Relaxed structures: Fm-3m HoTe(100) on Fm-3m Cu(111)

3 cells of HoTe(100) on 10 of Cu(111), with [011] along [1-21]; the film is strained by +1.5% and −2.3% in the plane and +0.3% along its normal. The learned potential PET-MAD placed the film on the substrate, for up to three pairs of terminations. DFT then relaxed up to 6 Å on each side of the interface, with the rest of the substrate held and the rest of the film rigid, and the same atoms of each slab alone.

The interface (60 Cu, 12 Ho and 12 Te atoms), relaxed in r2SCAN+rVV10:
84
Lattice="0 4.3716 0 -12.6197 0 0 0 0 35.84" pbc="T T F"
Cu -11.357 0.724 6.706
Cu -8.833 0.724 6.706
Cu -6.309 0.724 6.706
Cu -3.785 0.724 6.706
Cu -1.261 0.724 6.706
Cu -10.095 2.909 6.706
Cu -7.571 2.909 6.706
Cu -5.047 2.909 6.706
Cu -2.523 2.909 6.706
Cu 0.001 2.909 6.706
Cu -10.096 1.452 8.733
Cu -7.572 1.452 8.733
Cu -5.048 1.452 8.733
Cu -2.524 1.452 8.733
Cu 0 1.452 8.733
Cu -11.358 3.638 8.733
Cu -8.834 3.638 8.733
Cu -6.31 3.638 8.733
Cu -3.786 3.638 8.733
Cu -1.262 3.638 8.733
Cu -12.615 0.002 10.766
Cu -10.091 0.002 10.766
Cu -7.567 0.002 10.766
Cu -5.043 0.002 10.766
Cu -2.519 0.002 10.766
Cu -11.353 2.188 10.766
Cu -8.829 2.188 10.766
Cu -6.305 2.188 10.766
Cu -3.781 2.188 10.766
Cu -1.257 2.188 10.766
Cu -11.356 0.735 12.804
Cu -8.827 0.738 12.805
Cu -6.306 0.732 12.805
Cu -3.782 0.74 12.805
Cu -1.254 0.733 12.803
Cu -12.615 2.923 12.812
Cu -10.091 2.917 12.806
Cu -7.566 2.922 12.811
Cu -5.045 2.921 12.809
Cu -2.518 2.919 12.806
Cu -10.099 1.438 14.849
Cu -2.502 1.445 14.846
Cu -7.551 1.468 14.845
Cu -5.065 1.46 14.845
Cu 0 1.475 14.84
Cu -11.34 3.647 14.84
Cu -8.839 3.65 14.832
Cu -1.268 3.646 14.844
Cu -3.777 3.651 14.824
Cu -6.302 3.644 14.851
Cu -12.616 0.047 16.829
Cu -8.832 2.178 16.847
Cu -3.778 2.172 16.822
Cu -7.567 0.037 16.86
Cu -5.04 0.022 16.891
Cu -11.356 2.199 16.899
Cu -1.252 2.221 16.939
Cu -6.307 2.248 16.994
Cu -10.088 4.341 16.988
Cu -2.525 4.359 16.95
Ho -12.446 3.288 19.29
Ho -8.235 3.268 19.287
Ho -4.04 3.254 19.282
Te -10.341 1.083 20.087
Te -6.137 1.089 20.092
Te -1.933 1.085 20.087
Ho -10.342 1.089 23.082
Ho -6.136 1.1 23.084
Ho -1.93 1.094 23.081
Te -12.446 3.277 23.114
Te -8.24 3.28 23.121
Te -4.033 3.283 23.124
Te -10.343 1.095 26.052
Te -6.137 1.095 26.052
Te -1.93 1.095 26.052
Ho -12.447 3.278 26.608
Ho -8.241 3.278 26.608
Ho -4.034 3.278 26.608
Ho -10.345 1.098 29.018
Ho -6.138 1.098 29.018
Ho -1.931 1.098 29.018
Te -12.447 3.283 29.717
Te -8.241 3.283 29.717
Te -4.034 3.283 29.717

The strained slab of Fm-3m HoTe(100) alone (12 Ho and 12 Te atoms), relaxed in r2SCAN+rVV10:
24
Lattice="0 4.3716 0 -12.6197 0 0 0 0 24" pbc="T T F"
Te -10.341 1.124 7.008
Te -6.135 1.123 7.005
Te -1.928 1.124 7.007
Ho -12.446 3.31 7.754
Ho -8.237 3.31 7.754
Ho -4.033 3.31 7.754
Ho -10.342 1.124 10.095
Ho -6.135 1.123 10.092
Ho -1.929 1.123 10.094
Te -12.446 3.31 10.74
Te -8.239 3.31 10.74
Te -4.033 3.31 10.74
Te -10.346 1.127 13.372
Te -6.14 1.127 13.372
Te -1.933 1.127 13.372
Ho -12.45 3.31 13.928
Ho -8.243 3.31 13.928
Ho -4.037 3.31 13.928
Ho -10.348 1.13 16.338
Ho -6.141 1.13 16.338
Ho -1.934 1.13 16.338
Te -12.45 3.315 17.038
Te -8.244 3.315 17.038
Te -4.037 3.315 17.038
